Relaxed surfaces of NiPd2 (P-3m1)

Miller indices refer to the conventional cell with roughly a = 2.7 Å, c = 6.5 Å. A slab's termination, or an adsorbate's site, needn't be the most stable one. Unless it was free, the lattice is the bulk crystal's, which may come from another functional.

A (0001) slab (2 Ni and 4 Pd atoms), relaxed in RPBE:
6
Lattice="2.7724 0 0 -1.3862 2.401 0 0 0 24.9836" pbc="T T F"
Pd 1.386 0.8 7.148
Ni 0 0 9.225
Pd 0 1.601 11.301
Pd 1.386 0.8 13.683
Ni 0 0 15.759
Pd 0 1.601 17.836

A (0001) slab with H added as an adsorbate (1 H, 14 Ni and 28 Pd atoms, net moment 0.6 μB), relaxed in RPBE with the first 21 atoms held:
43
Lattice="-1.3862 7.2029 0 -6.931 2.401 0 0 0 24.9836" pbc="T T F"
Pd -1.386 0.8 5.898
Pd -5.545 3.201 5.898
Pd -2.772 3.201 5.898
Pd -6.931 5.602 5.898
Pd -4.159 5.602 5.898
Pd -1.386 5.602 5.898
Pd -5.545 8.003 5.898
Ni 0 0 7.975
Ni -4.159 2.401 7.975
Ni -1.386 2.401 7.975
Ni -5.545 4.802 7.975
Ni -2.772 4.802 7.975
Ni -6.931 7.203 7.975
Ni -4.159 7.203 7.975
Pd -2.772 1.601 10.051
Pd -6.931 4.002 10.051
Pd -4.159 4.002 10.051
Pd -1.386 4.002 10.051
Pd -5.545 6.403 10.051
Pd -2.772 6.403 10.051
Pd -6.931 8.804 10.051
Pd -1.386 0.8 12.441
Pd -5.547 3.203 12.429
Pd -2.773 3.198 12.429
Pd -6.931 5.603 12.434
Pd -4.155 5.603 12.429
Pd -1.386 5.602 12.434
Pd -5.545 8.003 12.434
Ni 0 0 14.519
Ni -4.15 2.396 14.505
Ni -1.386 2.401 14.519
Ni -5.553 4.797 14.505
Ni -2.772 4.811 14.505
Ni -6.931 7.203 14.507
Ni -4.159 7.203 14.519
Pd -2.787 1.614 16.629
Pd -6.912 4.007 16.629
Pd -4.159 4.002 16.565
Pd -1.385 4.013 16.581
Pd -5.555 6.398 16.581
Pd -2.777 6.383 16.629
Pd -6.922 8.797 16.581
H -1.386 0.8 17.451

A (0001) slab with H added as an adsorbate (1 H, 14 Ni and 28 Pd atoms, net moment 0.5 μB), relaxed in RPBE with the first 21 atoms held:
43
Lattice="-1.3862 7.2029 0 -6.931 2.401 0 0 0 24.9836" pbc="T T F"
Pd -1.386 0.8 5.898
Pd -5.545 3.201 5.898
Pd -2.772 3.201 5.898
Pd -6.931 5.602 5.898
Pd -4.159 5.602 5.898
Pd -1.386 5.602 5.898
Pd -5.545 8.003 5.898
Ni 0 0 7.975
Ni -4.159 2.401 7.975
Ni -1.386 2.401 7.975
Ni -5.545 4.802 7.975
Ni -2.772 4.802 7.975
Ni -6.931 7.203 7.975
Ni -4.159 7.203 7.975
Pd -2.772 1.601 10.051
Pd -6.931 4.002 10.051
Pd -4.159 4.002 10.051
Pd -1.386 4.002 10.051
Pd -5.545 6.403 10.051
Pd -2.772 6.403 10.051
Pd -6.931 8.804 10.051
Pd -1.385 0.8 12.438
Pd -5.545 3.201 12.438
Pd -2.772 3.201 12.427
Pd -6.931 5.602 12.429
Pd -4.158 5.603 12.429
Pd -1.387 5.603 12.438
Pd -5.546 8.003 12.429
Ni 0 0 14.523
Ni -4.162 2.393 14.507
Ni -1.378 2.402 14.507
Ni -5.554 4.805 14.506
Ni -2.778 4.809 14.507
Ni -6.924 7.209 14.506
Ni -4.156 7.194 14.506
Pd -2.779 1.605 16.572
Pd -6.927 4.024 16.636
Pd -4.152 4.005 16.572
Pd -1.387 3.994 16.572
Pd -5.545 6.403 16.579
Pd -2.794 6.394 16.636
Pd -6.913 8.789 16.636
H 0 0 17.442

A (0001) slab with S added as an adsorbate (14 Ni, 28 Pd and 1 S atoms, net moment 1.2 μB), relaxed in RPBE with the first 21 atoms held:
43
Lattice="-1.3862 7.2029 0 -6.931 2.401 0 0 0 24.9836" pbc="T T F"
Pd -1.386 0.8 5.898
Pd -5.545 3.201 5.898
Pd -2.772 3.201 5.898
Pd -6.931 5.602 5.898
Pd -4.159 5.602 5.898
Pd -1.386 5.602 5.898
Pd -5.545 8.003 5.898
Ni 0 0 7.975
Ni -4.159 2.401 7.975
Ni -1.386 2.401 7.975
Ni -5.545 4.802 7.975
Ni -2.772 4.802 7.975
Ni -6.931 7.203 7.975
Ni -4.159 7.203 7.975
Pd -2.772 1.601 10.051
Pd -6.931 4.002 10.051
Pd -4.159 4.002 10.051
Pd -1.386 4.002 10.051
Pd -5.545 6.403 10.051
Pd -2.772 6.403 10.051
Pd -6.931 8.804 10.051
Pd -1.386 0.8 12.44
Pd -5.544 3.201 12.432
Pd -2.773 3.202 12.432
Pd -6.933 5.603 12.431
Pd -4.159 5.601 12.432
Pd -1.385 5.603 12.431
Pd -5.545 8.002 12.431
Ni -0.01 0.007 14.521
Ni -4.123 2.375 14.511
Ni -1.388 2.389 14.521
Ni -5.585 4.784 14.511
Ni -2.767 4.846 14.511
Ni -6.931 7.203 14.505
Ni -4.147 7.208 14.521
Pd -4.159 4.002 16.526
Pd -1.386 4.014 16.567
Pd -5.556 6.397 16.567
Pd -6.92 8.797 16.567
Pd -2.807 1.624 16.687
Pd -6.894 4.02 16.687
Pd -2.775 6.361 16.687
S -1.386 0.8 18.289

A (0001) slab with S added as an adsorbate (14 Ni, 28 Pd and 1 S atoms, net moment 1 μB), relaxed in RPBE with the first 21 atoms held:
43
Lattice="-1.3862 7.2029 0 -6.931 2.401 0 0 0 24.9836" pbc="T T F"
Pd -1.386 0.8 5.898
Pd -5.545 3.201 5.898
Pd -2.772 3.201 5.898
Pd -6.931 5.602 5.898
Pd -4.159 5.602 5.898
Pd -1.386 5.602 5.898
Pd -5.545 8.003 5.898
Ni 0 0 7.975
Ni -4.159 2.401 7.975
Ni -1.386 2.401 7.975
Ni -5.545 4.802 7.975
Ni -2.772 4.802 7.975
Ni -6.931 7.203 7.975
Ni -4.159 7.203 7.975
Pd -2.772 1.601 10.051
Pd -6.931 4.002 10.051
Pd -4.159 4.002 10.051
Pd -1.386 4.002 10.051
Pd -5.545 6.403 10.051
Pd -2.772 6.403 10.051
Pd -6.931 8.804 10.051
Pd -1.387 0.803 12.441
Pd -5.542 3.201 12.441
Pd -2.772 3.201 12.439
Pd -6.933 5.606 12.426
Pd -4.161 5.599 12.426
Pd -1.388 5.6 12.441
Pd -5.541 8.003 12.426
Ni 0 0 14.514
Ni -4.186 2.356 14.517
Ni -1.334 2.4 14.517
Ni -5.595 4.8 14.513
Ni -2.797 4.848 14.517
Ni -6.908 7.247 14.513
Ni -4.132 7.161 14.513
Pd -2.769 1.605 16.55
Pd -4.157 3.996 16.55
Pd -1.392 4.003 16.55
Pd -5.545 6.403 16.576
Pd -6.93 4.044 16.694
Pd -2.81 6.383 16.694
Pd -6.895 8.781 16.694
S 0 0 18.299
